Relaxed structures: Pm-3m CsBr(100) on Fm-3m MgSe(100)

4 cells of CsBr(100) on 5 of MgSe(100), with [010] along [01-3]; the film is strained by +0.9% and +0.9% in the plane and −0.4% along its normal. The learned potential PET-MAD placed the film on the substrate, for up to three pairs of terminations. DFT then relaxed up to 6 Å on each side of the interface, with the rest of the substrate held and the rest of the film rigid, and the same atoms of each slab alone.

The interface (20 Br, 20 Cs, 35 Mg and 35 Se atoms), relaxed in r2SCAN+rVV10:
110
Lattice="3.8544 7.7089 0 -7.7089 3.8544 0 0 0 53.76" pbc="T T F"
Se -1.921 1.92 6.617
Se -5.775 5.774 6.617
Se -1.921 5.774 6.617
Se 1.933 5.774 6.617
Se -1.921 9.629 6.617
Mg -3.849 3.851 6.83
Mg 0.005 3.851 6.83
Mg -3.849 7.705 6.83
Mg 0.005 7.705 6.83
Mg -3.849 11.56 6.83
Mg -1.926 1.928 9.354
Mg -5.781 5.783 9.354
Mg -1.926 5.783 9.354
Mg 1.928 5.783 9.354
Mg -1.926 9.637 9.354
Se -3.856 3.852 9.461
Se -0.002 3.852 9.461
Se -3.856 7.706 9.461
Se -0.002 7.706 9.461
Se 3.853 7.706 9.461
Mg 0 0 12.149
Se -1.927 1.927 12.149
Mg -3.854 3.854 12.149
Mg 0 3.854 12.149
Se -5.782 5.782 12.149
Se -1.927 5.782 12.149
Se 1.927 5.782 12.149
Mg -3.854 7.709 12.149
Mg 0 7.709 12.149
Se -1.927 9.636 12.149
Se 0 0 14.874
Mg -1.927 1.927 14.874
Se -3.854 3.854 14.874
Se 0 3.854 14.874
Mg -5.782 5.782 14.874
Mg -1.927 5.782 14.874
Mg 1.927 5.782 14.874
Se -3.854 7.709 14.874
Se 0 7.709 14.874
Mg -1.927 9.636 14.874
Mg 0 0 17.6
Se -1.927 1.927 17.6
Mg -3.854 3.854 17.6
Mg 0 3.854 17.6
Se -5.782 5.782 17.6
Se -1.927 5.782 17.6
Se 1.927 5.782 17.6
Mg -3.854 7.709 17.6
Mg 0 7.709 17.6
Se -1.927 9.636 17.6
Se -0.001 0.001 20.3
Se -3.854 3.859 20.299
Se 0.002 3.855 20.299
Se -3.855 7.71 20.326
Se -0.002 7.712 20.3
Mg -1.928 1.929 20.39
Mg -5.778 5.783 20.396
Mg -1.926 5.788 20.396
Mg 1.926 5.779 20.396
Mg -1.932 9.639 20.396
Mg 0.002 3.83 22.909
Mg -3.828 3.859 22.909
Mg -0.003 7.738 22.911
Mg 3.828 7.709 22.91
Mg -3.855 7.711 22.971
Se -1.927 1.929 23.142
Se -5.78 5.769 23.154
Se -1.913 5.786 23.154
Se 1.913 5.782 23.153
Se -1.929 9.651 23.154
Cs -5.773 3.832 26.627
Cs 0.009 5.758 26.625
Br 0.965 2.873 28.235
Br -2.89 4.794 28.233
Br 2.904 6.726 28.233
Br -0.954 8.643 28.231
Cs -1.925 1.905 30.191
Cs -3.85 7.686 30.192
Cs -5.783 3.835 30.517
Cs -0.001 5.761 30.516
Br 0.964 2.87 32.484
Br -2.891 4.797 32.484
Br 2.891 6.725 32.484
Br -0.964 8.652 32.484
Cs -1.927 1.907 34.612
Cs -5.782 3.834 34.612
Cs 0 5.761 34.612
Cs -3.855 7.688 34.612
Br 0.964 2.87 36.74
Br -2.891 4.797 36.74
Br 2.891 6.725 36.74
Br -0.964 8.652 36.74
Cs -1.927 1.907 38.868
Cs -5.782 3.834 38.868
Cs 0 5.761 38.868
Cs -3.855 7.688 38.868
Br 0.964 2.87 40.996
Br -2.891 4.797 40.996
Br 2.891 6.725 40.996
Br -0.964 8.652 40.996
Cs -1.925 1.904 42.997
Cs -3.853 7.686 42.997
Cs -5.78 3.831 43.266
Cs 0.002 5.759 43.266
Br 0.964 2.871 45.276
Br -2.888 4.791 45.276
Br 2.894 6.718 45.276
Br -0.964 8.652 45.276
Cs -1.926 1.898 47.026
Cs -3.853 7.68 47.026

The strained slab of Pm-3m CsBr(100) alone (20 Br and 20 Cs atoms), relaxed in r2SCAN+rVV10:
40
Lattice="3.8544 7.7089 0 -7.7089 3.8544 0 0 0 33.6" pbc="T T F"
Cs -5.793 3.832 6.615
Cs -0.011 5.759 6.615
Br 0.952 2.869 8.27
Br -2.903 4.799 8.271
Br 2.879 6.726 8.271
Br -0.975 8.651 8.27
Cs -1.94 1.908 10.256
Cs -3.867 7.69 10.256
Cs -5.795 3.836 10.559
Cs -0.013 5.764 10.559
Br 0.95 2.874 12.545
Br -2.904 4.801 12.545
Br 2.877 6.728 12.545
Br -0.977 8.656 12.545
Cs -1.941 1.91 14.673
Cs -5.795 3.838 14.673
Cs -0.014 5.765 14.673
Cs -3.868 7.692 14.673
Br 0.95 2.874 16.801
Br -2.904 4.801 16.801
Br 2.877 6.728 16.801
Br -0.977 8.656 16.801
Cs -1.941 1.91 18.928
Cs -5.795 3.838 18.928
Cs -0.014 5.765 18.928
Cs -3.868 7.692 18.928
Br 0.95 2.874 21.056
Br -2.904 4.801 21.056
Br 2.877 6.728 21.056
Br -0.977 8.656 21.056
Cs -1.939 1.908 23.058
Cs -3.866 7.69 23.058
Cs -5.793 3.835 23.327
Cs -0.012 5.762 23.327
Br 0.95 2.875 25.337
Br -2.902 4.794 25.336
Br 2.88 6.722 25.336
Br -0.977 8.656 25.337
Cs -1.94 1.902 27.086
Cs -3.867 7.684 27.086

The interface (20 Br, 20 Cs, 35 Mg and 35 Se atoms), relaxed in r2SCAN+rVV10:
110
Lattice="3.8544 7.7089 0 -7.7089 3.8544 0 0 0 53.76" pbc="T T F"
Se -1.921 1.92 7.052
Se -5.775 5.774 7.052
Se -1.921 5.774 7.052
Se 1.933 5.774 7.052
Se -1.921 9.629 7.052
Mg -3.849 3.851 7.265
Mg 0.005 3.851 7.265
Mg -3.849 7.705 7.265
Mg 0.005 7.705 7.265
Mg -3.849 11.56 7.265
Mg -1.926 1.928 9.789
Mg -5.781 5.783 9.789
Mg -1.926 5.783 9.789
Mg 1.928 5.783 9.789
Mg -1.926 9.637 9.789
Se -3.856 3.852 9.896
Se -0.002 3.852 9.896
Se -3.856 7.706 9.896
Se -0.002 7.706 9.896
Se 3.853 7.706 9.896
Mg 0 0 12.584
Se -1.927 1.927 12.584
Mg -3.854 3.854 12.584
Mg 0 3.854 12.584
Se -5.782 5.782 12.584
Se -1.927 5.782 12.584
Se 1.927 5.782 12.584
Mg -3.854 7.709 12.584
Mg 0 7.709 12.584
Se -1.927 9.636 12.584
Se 0 0 15.309
Mg -1.927 1.927 15.309
Se -3.854 3.854 15.309
Se 0 3.854 15.309
Mg -5.782 5.782 15.309
Mg -1.927 5.782 15.309
Mg 1.927 5.782 15.309
Se -3.854 7.709 15.309
Se 0 7.709 15.309
Mg -1.927 9.636 15.309
Mg 0 0 18.035
Se -1.927 1.927 18.035
Mg -3.854 3.854 18.035
Mg 0 3.854 18.035
Se -5.782 5.782 18.035
Se -1.927 5.782 18.035
Se 1.927 5.782 18.035
Mg -3.854 7.709 18.035
Mg 0 7.709 18.035
Se -1.927 9.636 18.035
Se -0.002 0.027 20.68
Se -3.865 7.688 20.679
Se -0.006 7.71 20.702
Se -3.859 3.847 20.837
Se -0.009 3.868 20.837
Mg -5.788 5.785 20.817
Mg 1.926 5.784 20.788
Mg -1.937 9.639 20.787
Mg -1.933 1.963 20.851
Mg -1.935 5.752 20.851
Mg 0.021 0.046 23.244
Mg -3.89 7.67 23.244
Mg -0.008 7.713 23.261
Se 2.011 5.869 23.5
Se -2.025 9.555 23.495
Mg -3.892 3.807 23.606
Mg 0.02 3.909 23.605
Se -5.79 5.786 23.578
Se -1.935 1.878 23.666
Se -1.938 5.839 23.664
Br 0.53 4.389 26.247
Br -4.431 3.339 26.251
Cs -3.889 9.664 27.242
Cs -0.036 7.72 27.475
Cs -5.808 5.796 28.101
Cs -1.957 3.883 28.357
Br -1.045 0.806 29.807
Br -2.88 6.961 29.815
Br -4.894 2.89 30.129
Br 0.976 4.88 30.122
Cs -1.96 3.887 32.114
Cs -5.815 5.815 32.114
Cs -0.033 7.742 32.114
Cs -3.888 9.669 32.114
Br -0.997 0.996 34.242
Br -4.851 2.924 34.242
Br 0.931 4.851 34.242
Br -2.924 6.778 34.242
Cs -1.96 3.887 36.37
Cs -5.815 5.815 36.37
Cs -0.033 7.742 36.37
Cs -3.888 9.669 36.37
Br -0.997 0.996 38.498
Br -4.851 2.924 38.498
Br 0.931 4.851 38.498
Br -2.924 6.778 38.498
Cs -1.96 3.887 40.626
Cs -5.815 5.815 40.626
Cs -0.033 7.742 40.626
Cs -3.888 9.669 40.626
Br -1 0.998 42.627
Br -2.927 6.78 42.627
Br -4.852 2.925 42.855
Br 0.929 4.852 42.855
Cs -1.961 3.89 44.88
Cs -5.808 5.822 44.883
Cs -0.027 7.749 44.883
Cs -3.888 9.672 44.88
Br -0.992 1.007 46.666
Br -2.919 6.789 46.666

The strained slab of Pm-3m CsBr(100) alone (20 Br and 20 Cs atoms), relaxed in r2SCAN+rVV10:
40
Lattice="3.8544 7.7089 0 -7.7089 3.8544 0 0 0 33.6" pbc="T T F"
Br -4.859 2.94 6.553
Br 0.923 4.867 6.553
Cs -1.967 3.9 8.285
Cs -5.821 5.829 8.284
Cs -0.04 7.756 8.284
Cs -3.894 9.681 8.285
Br -1.003 1.008 10.297
Br -2.93 6.789 10.297
Br -4.858 2.935 10.542
Br 0.923 4.862 10.542
Cs -1.968 3.897 12.545
Cs -5.822 5.824 12.545
Cs -0.04 7.752 12.545
Cs -3.895 9.679 12.545
Br -1.004 1.006 14.672
Br -4.858 2.933 14.672
Br 0.923 4.861 14.672
Br -2.931 6.788 14.672
Cs -1.968 3.897 16.8
Cs -5.822 5.824 16.8
Cs -0.04 7.752 16.8
Cs -3.895 9.679 16.8
Br -1.004 1.006 18.928
Br -4.858 2.933 18.928
Br 0.923 4.861 18.928
Br -2.931 6.788 18.928
Cs -1.968 3.897 21.056
Cs -5.822 5.824 21.056
Cs -0.04 7.752 21.056
Cs -3.895 9.679 21.056
Br -1.007 1.008 23.057
Br -2.935 6.79 23.057
Br -4.86 2.935 23.286
Br 0.922 4.862 23.286
Cs -1.968 3.9 25.31
Cs -5.816 5.832 25.314
Cs -0.034 7.759 25.314
Cs -3.895 9.681 25.31
Br -0.999 1.017 27.097
Br -2.927 6.799 27.097
